Relaxed structures: ScRh4Ga3

Films of ScRh4Ga3 with (10-10) faces were cut to different thicknesses. Each has the bulk's composition, and bare surfaces. Indices refer to the conventional cell of the ordered crystal (R-3m). On the cubic axes of the simpler crystal in which Sc and Ga aren't told apart, (10-10) is of the type {211}. The in-plane lattice was held at the bulk's, and all atoms relaxed.

The (10-10) surface of ScRh4Ga3 (R-3m), 3.7 Å film, relaxed in r2SCAN:
24
Lattice="4.3208 0 0 0 21.0017 0 0 0 15.4841" pbc="T T F"
Sc 2.16 6.931 6.246
Ga 2.16 12.27 6.496
Ga 2.16 1.65 6.623
Rh 2.16 4.327 6.627
Rh 2.16 9.78 6.571
Rh 2.16 14.921 6.639
Ga 2.16 17.474 6.615
Rh 2.16 20.167 6.933
Ga 0 8.69 7.429
Rh 0 6.083 7.591
Ga 0 3.5 7.742
Rh 0 11.288 7.677
Sc 0 14.001 7.742
Rh 0 16.714 7.807
Rh 0 0.917 7.893
Ga 0 19.312 8.055
Rh 2.16 7.835 8.551
Rh 2.16 13.081 8.845
Rh 2.16 2.673 8.857
Ga 2.16 5.351 8.861
Ga 2.16 10.529 8.869
Rh 2.16 18.222 8.913
Ga 2.16 15.733 8.988
Sc 2.16 0.069 9.238

The (10-10) surface of ScRh4Ga3 (R-3m), 3.7 Å film, relaxed in PBEsol:
24
Lattice="4.3025 0 0 0 20.9088 0 0 0 15.4841" pbc="T T F"
Sc 2.151 6.905 6.243
Ga 2.151 12.216 6.48
Ga 2.151 1.649 6.596
Rh 2.151 4.323 6.649
Rh 2.151 9.737 6.58
Ga 2.151 17.406 6.605
Rh 2.151 14.87 6.66
Rh 2.151 20.09 6.942
Ga 0 8.657 7.44
Rh 0 6.061 7.595
Ga 0 3.485 7.742
Rh 0 11.244 7.677
Sc 0 13.939 7.742
Rh 0 16.634 7.808
Rh 0 0.908 7.889
Ga 0 19.221 8.044
Rh 2.151 7.788 8.542
Rh 2.151 2.647 8.835
Rh 2.151 13.009 8.824
Ga 2.151 5.32 8.888
Ga 2.151 10.473 8.879
Rh 2.151 18.142 8.904
Ga 2.151 15.663 9.004
Sc 2.151 0.065 9.241

The (10-10) surface of ScRh4Ga3 (R-3m), 5.0 Å film, relaxed in r2SCAN:
32
Lattice="4.3208 0 0 0 21.0017 0 0 0 16.7261" pbc="T T F"
Rh 2.16 15.001 6.439
Sc 2.16 7.042 6.493
Ga 2.16 12.255 6.475
Ga 2.16 17.555 6.59
Ga 2.16 1.671 6.782
Rh 2.16 4.359 6.823
Rh 2.16 9.74 6.777
Rh 2.16 20.099 6.886
Sc 0 14.058 7.376
Ga 0 3.482 7.592
Ga 0 8.743 7.568
Rh 0 11.384 7.576
Rh 0 16.855 7.625
Rh 0 6.149 7.735
Rh 0 0.943 7.839
Ga 0 19.378 7.871
Rh 2.16 13.059 8.887
Ga 2.16 15.625 8.855
Rh 2.16 7.852 8.992
Rh 2.16 2.617 9.15
Ga 2.16 10.52 9.135
Rh 2.16 18.148 9.101
Ga 2.16 5.258 9.158
Sc 2.16 20.945 9.351
Rh 0 14.904 9.84
Rh 0 4.261 9.95
Rh 0 9.642 9.904
Ga 0 12.33 9.945
Ga 0 17.448 10.136
Sc 0 6.959 10.233
Ga 0 1.746 10.251
Rh 0 20.002 10.287

The (10-10) surface of ScRh4Ga3 (R-3m), 5.0 Å film, relaxed in PBEsol:
32
Lattice="4.3025 0 0 0 20.9088 0 0 0 16.7261" pbc="T T F"
Sc 2.151 7.012 6.492
Ga 2.151 12.203 6.484
Rh 2.151 14.949 6.478
Ga 2.151 17.489 6.589
Ga 2.151 1.683 6.765
Rh 2.151 4.364 6.84
Rh 2.151 9.696 6.782
Rh 2.151 20.038 6.884
Sc 0 13.98 7.389
Ga 0 3.46 7.59
Ga 0 8.691 7.553
Rh 0 11.319 7.588
Rh 0 16.755 7.644
Rh 0 6.117 7.745
Rh 0 0.931 7.832
Ga 0 19.279 7.84
Rh 2.151 13.009 8.894
Ga 2.151 15.569 8.886
Rh 2.151 7.822 8.981
Rh 2.151 2.621 9.138
Ga 2.151 10.479 9.136
Rh 2.151 18.093 9.082
Ga 2.151 5.248 9.173
Sc 2.151 20.868 9.337
Rh 0 14.81 9.842
Rh 0 4.243 9.944
Rh 0 9.576 9.887
Ga 0 12.256 9.961
Ga 0 17.359 10.137
Ga 0 1.736 10.242
Sc 0 6.927 10.235
Rh 0 19.899 10.248

The (10-10) surface of ScRh4Ga3 (R-3m), 6.2 Å film, relaxed in r2SCAN:
40
Lattice="4.3208 0 0 0 21.0017 0 0 0 17.9681" pbc="T T F"
Sc 2.16 7.064 6.386
Ga 2.16 1.696 6.496
Ga 2.16 12.298 6.609
Rh 2.16 20.099 6.641
Rh 2.16 4.313 6.661
Rh 2.16 9.765 6.725
Rh 2.16 14.969 6.717
Ga 2.16 17.536 6.662
Rh 0 1.015 7.62
Ga 0 3.532 7.589
Ga 0 8.764 7.584
Rh 0 6.147 7.651
Sc 0 14.041 7.689
Ga 0 19.394 7.733
Rh 0 11.395 7.792
Rh 0 16.805 7.868
Rh 2.16 2.65 8.929
Ga 2.16 5.302 8.904
Rh 2.16 7.886 8.883
Sc 2.16 0 8.984
Ga 2.16 10.501 8.984
Rh 2.16 18.351 9.039
Rh 2.16 13.115 9.085
Ga 2.16 15.7 9.064
Rh 0 4.197 10.1
Ga 0 1.608 10.235
Rh 0 9.606 10.177
Sc 0 6.961 10.279
Rh 0 14.854 10.317
Rh 0 19.987 10.348
Ga 0 12.238 10.384
Ga 0 17.47 10.379
Rh 2.16 11.236 11.243
Rh 2.16 0.902 11.327
Ga 2.16 3.465 11.307
Rh 2.16 6.032 11.251
Rh 2.16 16.689 11.307
Ga 2.16 8.703 11.36
Ga 2.16 19.306 11.472
Sc 2.16 13.938 11.582

The (10-10) surface of ScRh4Ga3 (R-3m), 6.2 Å film, relaxed in PBEsol:
40
Lattice="4.3025 0 0 0 20.9088 0 0 0 17.9681" pbc="T T F"
Sc 2.151 7.032 6.395
Ga 2.151 1.693 6.499
Ga 2.151 12.245 6.604
Rh 2.151 4.316 6.675
Rh 2.151 9.717 6.729
Rh 2.151 14.9 6.718
Ga 2.151 17.457 6.656
Rh 2.151 20.021 6.655
Rh 0 1.002 7.628
Ga 0 3.512 7.593
Ga 0 8.719 7.595
Rh 0 6.118 7.663
Sc 0 13.973 7.687
Ga 0 19.301 7.741
Rh 0 11.332 7.793
Rh 0 16.719 7.871
Rh 2.151 2.644 8.93
Ga 2.151 5.282 8.916
Rh 2.151 7.854 8.885
Sc 2.151 0 8.984
Ga 2.151 10.454 8.984
Rh 2.151 18.265 9.038
Rh 2.151 13.055 9.083
Ga 2.151 15.627 9.052
Rh 0 4.189 10.097
Ga 0 1.607 10.227
Rh 0 9.576 10.176
Sc 0 6.936 10.281
Rh 0 14.79 10.305
Rh 0 19.907 10.34
Ga 0 12.189 10.374
Ga 0 17.397 10.376
Rh 2.151 6.009 11.25
Rh 2.151 11.191 11.239
Rh 2.151 0.888 11.313
Ga 2.151 3.451 11.312
Rh 2.151 16.593 11.293
Ga 2.151 8.664 11.364
Ga 2.151 19.216 11.469
Sc 2.151 13.877 11.573
